Relaxed surfaces of ReNbO6 (P-1)

Miller indices refer to the conventional cell with roughly a = 3.9 Å, b = 7.5 Å, c = 7.1 Å, alpha = 90.0°, beta = 103.8°, gamma = 90.0°. A slab's termination, or an adsorbate's site, needn't be the most stable one. Unless it was free, the lattice is the bulk crystal's, which may come from another functional.

A (001) slab (4 Nb, 24 O and 4 Re atoms), relaxed in r2SCAN+rVV10:
32
Lattice="3.818 0 0 0.0353 7.5442 0 0 0 28.2929" pbc="T T F"
O 3.835 4.802 7.397
O 3.738 0.761 7.641
Nb 3.836 4.685 9.083
Re 3.552 0.896 9.3
O 1.823 0.86 9.475
O 1.932 4.665 9.504
O 3.808 2.64 9.634
O 0.043 6.656 9.849
O 3.805 0.855 11.533
O 0.04 4.853 11.749
O 1.92 2.787 11.91
O 2.021 6.646 11.887
Re 0.296 6.605 12.071
Nb 0.025 2.827 12.322
O 0.109 6.743 13.727
O 0.04 2.637 14.018
O 2.034 4.855 14.275
O 1.966 0.748 14.566
Nb 2.05 4.665 15.971
Re 1.779 0.887 16.222
O 0.053 0.845 16.406
O 0.155 4.705 16.383
O 2.035 2.638 16.544
O 2.088 6.636 16.76
O 2.032 0.836 18.444
O 2.084 4.852 18.659
O 0.143 2.826 18.789
O 0.252 6.632 18.818
Re 2.341 6.596 18.993
Nb 2.057 2.806 19.21
O 2.155 6.731 20.652
O 2.058 2.689 20.896

A (001) slab (4 Nb, 24 O and 4 Re atoms), relaxed in r2SCAN+rVV10:
32
Lattice="3.818 0 0 0.0353 7.5442 0 0 0 26.8213" pbc="T T F"
O 3.702 2.736 7.251
O 1.789 0.626 7.351
O 1.815 4.885 7.473
Nb 1.8 2.783 7.768
O 3.815 6.553 7.912
Re 2.089 6.562 8.094
O 1.819 2.628 9.454
O 1.89 6.673 9.758
O 3.803 4.71 10.093
O 3.743 0.858 10.378
Nb 3.82 4.679 11.795
Re 3.558 0.934 12.037
O 1.831 0.903 12.216
O 1.924 4.722 12.2
O 3.817 2.679 12.412
O 0.045 6.685 12.54
O 3.808 0.859 14.281
O 0.037 4.865 14.409
O 1.93 2.822 14.621
O 2.022 6.641 14.605
Re 0.295 6.61 14.784
Nb 0.033 2.865 15.026
O 0.11 6.686 16.444
O 0.05 2.834 16.728
O 1.964 0.871 17.063
O 2.035 4.916 17.367
Re 1.765 0.982 18.728
O 0.039 0.991 18.909
Nb 2.053 4.761 19.053
O 2.038 2.659 19.348
O 2.064 6.918 19.47
O 0.151 4.808 19.57

A (110) slab (12 Nb, 72 O and 12 Re atoms), relaxed in r2SCAN+rVV10 with the first 32 atoms held:
96
Lattice="7.0922 0 0 1.0223 8.4094 0 0 0 34.2628" pbc="T T F"
O 6.344 7.652 14.021
O 2.947 1.148 14.217
O 0.739 3.295 14.511
Nb 4.587 1.116 14.695
O 5.546 5.338 14.746
Re 1.322 7.34 14.763
O 2.974 7.114 14.906
O 7.143 0.648 15.24
O 5.192 2.863 15.707
O 3.29 4.805 16.041
Re 4.942 4.579 16.184
O 7.811 6.582 16.201
Nb 0.655 2.394 16.253
O 4.503 0.215 16.436
O 2.295 2.362 16.73
O 7.013 4.267 16.926
O 5.386 6.019 17.337
O 3.012 7.925 17.533
O 6.874 1.662 17.827
Nb 4.651 7.893 18.01
O 4.588 3.705 18.061
Re 7.457 5.707 18.079
O 2.016 5.481 18.222
O 7.207 7.424 18.556
O 4.234 1.23 19.023
O 2.333 3.172 19.357
Re 3.985 2.946 19.5
O 6.853 4.949 19.517
Nb 6.79 0.761 19.568
O 4.568 6.991 19.752
O 1.337 0.729 20.046
O 6.055 2.634 20.242
O 2.464 1.863 6.696
O 5.328 4.975 7.303
O 7.011 0.383 7.716
O 7.332 3.069 7.691
O 4.749 1.955 8.016
Re 1.816 2.592 8.075
O 2.653 4.094 8.488
O 7.77 5.953 8.632
Re 5.649 0.689 8.676
O 5.665 7.685 8.654
Nb 5.824 5.492 8.836
O 1.815 1.531 9.495
Nb 2.218 5.751 9.68
O 4.074 5.975 9.657
O 6.122 3.964 9.962
O 1.992 7.688 10.256
O 6.13 1.164 10.362
O 3.821 2.97 11.038
O 1.693 4.969 11.208
O 6.48 6.871 11.326
Re 1.413 0.614 11.374
Nb 5.477 2.852 11.434
O 3.059 0.426 11.597
O 0.999 2.349 11.827
O 6.199 4.485 12.509
O 4.251 6.412 12.659
Re 5.919 6.248 12.807
O 1.755 8.3 12.806
Nb 1.583 3.973 12.985
O 5.459 1.847 13.108
O 3.213 3.984 13.481
O 0.919 5.933 13.578
O 4.388 4.354 20.685
O 2.093 6.303 20.782
O 5.918 0.03 21.155
Nb 3.723 6.314 21.278
O 3.552 1.986 21.456
Re 6.48 4.038 21.456
O 1.056 3.874 21.604
O 6.2 5.801 21.754
O 4.308 7.937 22.436
O 1.225 1.451 22.665
Nb 6.922 7.434 22.829
Re 2.872 1.263 22.889
O 5.919 3.415 22.937
O 3.613 5.318 23.055
O 1.485 7.316 23.225
O 5.247 0.713 23.901
O 3.315 2.598 24.006
O 6.277 6.323 24.301
O 1.233 4.311 24.605
Nb 3.089 4.535 24.583
O 2.469 0.346 24.768
Nb 6.575 4.795 25.426
Re 5.728 1.188 25.587
O 6.734 2.601 25.609
O 4.629 4.334 25.63
O 2.653 6.193 25.775
Re 3.491 7.695 26.188
O 7.65 8.331 26.247
O 4.366 1.494 26.547
O 5.067 7.217 26.572
O 7.071 5.311 26.96
O 1.821 0.014 27.567
